Relaxed structures from a DFT study of an O vacancy in amorphous In-Ga-Zn oxide (In:Ga:Zn = 1:3:6)

They can include metastable forms and reference structures, such as a clean host or a free molecule. Learned potentials proposed many of the starting structures, and made any amorphous part.

A periodic cell (Ga21In7O83Zn42), relaxed in r2SCAN:
153
Lattice="12.4301 0 0 0 12.4301 0 0 0 12.4301" pbc="T T T"
O 0.5 4.368 0.22
Zn 5.462 11.485 0.186
Zn 6.331 6.776 0.313
Ga 3.665 8.752 0.274
Zn 3.452 1.534 0.383
Zn 5.205 4.001 0.737
O 7.465 11.164 0.693
O 3.545 5.128 0.804
O 5.143 9.735 0.895
Ga 7.58 9.351 0.992
Zn 11.365 3.377 1.114
Ga 8.858 12.31 1.167
Ga 1.945 4.346 1.336
O 4.454 0.205 1.396
Zn 11.196 8.614 1.382
O 11.496 6.58 1.498
O 9.328 9.12 1.544
O 2.467 2.63 1.675
Zn 9.613 5.864 1.706
O 0.735 9.914 1.738
O 2.89 8.188 1.819
O 10.654 12.12 1.86
O 9.661 3.88 2.046
O 5.754 6.275 2.065
O 7.944 1.063 2.211
O 5.896 2.965 2.225
Zn 6.031 0.943 2.257
Zn 7.949 3.041 2.493
Zn 0.08 11.564 2.591
In 3.673 6.422 2.693
O 12.274 2.9 2.791
O 1.706 5.434 2.826
Zn 4.977 9.42 2.789
O 1.67 0.201 2.858
O 7.001 8.938 2.865
Ga 1.389 1.976 3.085
Zn 0.209 6.831 3.09
Zn 3.525 12.183 3.132
Ga 1.902 9.313 3.152
O 8.491 6.562 3.257
Ga 6.534 7.153 3.459
O 11.233 8.299 3.486
In 9.133 8.656 3.586
Zn 10.63 3.273 3.702
O 3.477 10.295 3.7
Zn 10.206 0.01 3.778
O 4.686 7.829 3.989
O 5.037 0.711 4.069
In 5.134 3.1 4.172
O 1.605 7.769 4.186
O 4.144 4.936 4.341
O 0.674 10.421 4.269
O 7.375 3.668 4.374
O 9.703 1.752 4.492
O 2.363 2.64 4.523
Zn 2.172 4.543 4.537
O 9.744 10.7 4.623
O 12.015 0.464 4.653
O 10.48 4.678 5.054
In 8.441 5.378 5.097
In 11.455 9.44 5.217
O 6.708 6.658 5.263
Zn 8.027 2.151 5.416
Zn 3.909 9.064 5.37
Ga 0.846 11.84 5.434
O 9.266 8.199 5.713
O 7.443 0.335 5.839
Ga 5.63 0.483 5.846
Zn 10.961 1.444 5.938
O 0.973 5.214 5.859
Zn 4.983 5.886 5.864
Zn 1.491 7.091 6.024
O 5.31 2.302 6.134
Zn 8.666 11.312 6.157
O 2.148 0.307 6.295
Ga 11.814 4.49 6.286
Zn 2.089 2.211 6.383
Zn 7.344 8.298 6.355
O 12.126 7.999 6.64
O 5.452 8.907 6.602
O 2.587 9.698 6.642
O 12.256 10.878 6.805
O 12.162 2.703 6.853
O 3.353 6.504 6.878
O 8.521 2.861 7.154
O 8.58 5.905 7.154
O 9.997 0.255 7.304
Zn 3.081 11.428 7.344
O 5.026 11.944 7.318
In 10.233 7.237 7.362
O 7.888 10.015 7.382
O 3.054 3.458 7.506
O 5.624 4.878 7.484
Zn 0.957 9.343 7.57
Ga 4.945 3.206 7.682
O 11.108 5.229 7.873
Zn 4.547 7.777 7.938
Zn 5.997 10.293 7.892
Ga 8.857 1.454 8.247
Zn 9.276 4.282 8.221
Ga 2.834 5.199 8.161
Ga 11.387 11.743 8.21
Zn 6.997 5.819 8.476
Ga 11.932 2.299 8.69
O 1.304 6.176 8.666
O 0.078 0.589 8.951
O 6.272 7.511 8.986
O 5.131 2.151 9.206
O 10.167 2.473 9.243
Zn 4.873 0.09 9.325
Ga 12.283 5.269 9.347
O 9.769 7.989 9.299
O 3.337 8.22 9.309
O 10.63 10.596 9.33
O 3.015 11.821 9.298
O 0.698 9.023 9.407
In 8.646 9.84 9.405
O 7.705 0.946 9.515
O 0.448 3.556 9.596
O 8.354 5.122 9.748
O 3.549 4.84 9.832
O 5.389 10.07 9.78
Ga 1.733 7.595 9.874
Zn 3.38 10.03 9.934
Zn 11.367 8.991 10.177
Zn 1.53 0.156 10.314
Zn 3.63 3.009 10.371
Ga 5.919 8.446 10.528
O 11.466 6.184 10.641
Zn 9.557 6.559 10.665
Ga 6.361 1.902 10.764
Zn 7.831 11.796 10.786
O 5.907 0.073 11.042
Zn 9.593 2.05 11.121
O 2.283 1.791 11.165
Zn 0.68 2.845 11.427
Zn 3.574 5.939 11.407
Ga 7.781 4.622 11.455
O 7.834 2.789 11.552
O 1.819 6.917 11.552
O 4.667 7.577 11.682
O 2.619 9.897 11.748
O 0.479 11.769 11.746
O 9.385 0.2 11.844
O 4.903 2.546 11.846
O 6.085 5.114 11.822
O 7.237 8.312 11.91
O 11.357 2.138 12.037
O 11.906 8.895 12.011
Zn 11.338 0.176 12.324
O 8.859 5.839 12.336
Zn 0.09 6.372 12.28
Ga 0.871 10.065 12.305

A periodic cell (Ga21In7O83Zn42), relaxed in HSE06:
153
Lattice="12.4301 0 0 0 12.4301 0 0 0 12.4301" pbc="T T T"
O 0.515 4.36 0.232
Zn 5.471 11.491 0.199
Zn 6.3 6.776 0.311
Ga 3.666 8.758 0.279
Zn 3.449 1.538 0.389
Zn 5.212 3.994 0.73
O 7.469 11.156 0.708
O 3.551 5.122 0.806
O 5.136 9.739 0.9
Ga 7.575 9.348 1.004
Zn 11.373 3.36 1.113
Ga 8.858 12.303 1.163
Ga 1.958 4.341 1.344
O 4.463 0.212 1.399
Zn 11.178 8.608 1.366
O 11.502 6.588 1.495
O 9.314 9.1 1.558
O 2.465 2.628 1.687
Zn 9.613 5.863 1.693
O 0.756 9.918 1.746
O 2.91 8.187 1.827
O 10.647 12.105 1.861
O 9.669 3.883 2.039
O 5.745 6.284 2.072
O 7.948 1.054 2.205
O 5.919 2.977 2.234
Zn 6.029 0.955 2.284
Zn 7.973 3.025 2.484
Zn 0.095 11.562 2.6
In 3.68 6.419 2.693
O 12.263 2.881 2.784
O 1.728 5.44 2.824
Zn 4.968 9.4 2.788
O 1.675 0.206 2.866
O 7 8.93 2.873
Ga 1.38 1.974 3.088
Zn 0.212 6.838 3.084
Zn 3.531 12.186 3.133
Ga 1.913 9.314 3.155
O 8.489 6.561 3.255
Ga 6.532 7.153 3.46
O 11.224 8.305 3.487
In 9.135 8.643 3.589
Zn 10.63 3.283 3.698
O 3.481 10.293 3.704
Zn 10.203 0.003 3.775
O 4.679 7.817 3.996
O 5.039 0.722 4.078
In 5.23 3.147 4.187
O 1.596 7.777 4.183
O 4.156 4.917 4.341
O 0.682 10.418 4.28
O 7.406 3.671 4.38
O 9.714 1.752 4.487
O 2.283 2.644 4.545
Zn 2.177 4.538 4.533
O 9.749 10.688 4.63
O 12.007 0.442 4.653
O 10.472 4.676 5.058
In 8.45 5.397 5.091
In 11.462 9.446 5.198
O 6.704 6.646 5.253
Zn 8.057 2.15 5.431
Zn 3.909 9.071 5.375
Ga 0.84 11.837 5.441
O 9.245 8.18 5.699
O 7.442 0.333 5.819
Ga 5.636 0.494 5.842
O 0.957 5.22 5.839
Zn 10.967 1.437 5.934
Zn 4.975 5.891 5.864
Zn 1.48 7.084 6.016
O 5.323 2.315 6.13
Zn 8.659 11.311 6.152
O 2.135 0.299 6.305
Ga 11.808 4.495 6.283
Zn 7.333 8.294 6.35
Zn 2.104 2.202 6.391
O 12.104 8.013 6.624
O 5.448 8.901 6.607
O 2.588 9.692 6.66
O 12.244 10.882 6.805
O 12.127 2.715 6.86
O 3.354 6.501 6.887
O 8.582 5.912 7.142
O 8.509 2.857 7.172
O 9.996 0.264 7.309
In 10.224 7.247 7.347
Zn 3.086 11.43 7.344
O 5.033 11.948 7.307
O 7.89 10.01 7.377
O 3.063 3.455 7.516
O 5.618 4.878 7.488
Zn 0.939 9.35 7.562
Ga 4.952 3.206 7.682
O 11.107 5.247 7.862
Zn 6.001 10.292 7.887
Zn 4.538 7.785 7.954
Zn 9.272 4.291 8.208
Ga 2.847 5.198 8.169
Ga 11.381 11.75 8.207
Ga 8.859 1.457 8.259
Zn 6.992 5.826 8.474
Ga 11.917 2.301 8.689
O 1.312 6.167 8.665
O 0.069 0.594 8.947
O 6.269 7.514 8.997
O 5.138 2.152 9.204
O 10.162 2.469 9.249
Zn 4.871 0.089 9.324
Ga 12.284 5.272 9.329
O 9.781 7.993 9.277
O 3.327 8.218 9.32
O 10.623 10.608 9.325
O 3.017 11.816 9.3
O 0.691 9.008 9.395
In 8.654 9.833 9.389
O 7.704 0.943 9.514
O 0.426 3.559 9.591
O 8.351 5.126 9.737
O 3.544 4.838 9.84
O 5.384 10.064 9.775
Ga 1.725 7.59 9.871
Zn 3.378 10.027 9.946
Zn 11.372 9.015 10.175
Zn 1.53 0.165 10.312
Zn 3.64 3.004 10.37
Ga 5.921 8.452 10.534
O 11.475 6.179 10.629
Zn 9.57 6.548 10.642
Ga 6.364 1.895 10.762
Zn 7.829 11.79 10.78
O 5.909 0.072 11.042
Zn 9.588 2.041 11.123
O 2.28 1.799 11.165
Zn 0.674 2.854 11.419
Ga 7.789 4.627 11.444
Zn 3.558 5.948 11.412
O 7.832 2.796 11.531
O 1.806 6.915 11.545
O 4.66 7.585 11.68
O 9.381 0.194 11.847
O 4.908 2.539 11.845
O 6.102 5.111 11.832
O 2.612 9.889 11.755
O 0.485 11.776 11.754
O 7.218 8.315 11.928
O 11.355 2.134 12.034
O 11.894 8.935 12.013
Zn 11.335 0.175 12.326
O 8.881 5.826 12.317
Zn 0.086 6.344 12.274
Ga 0.872 10.077 12.317
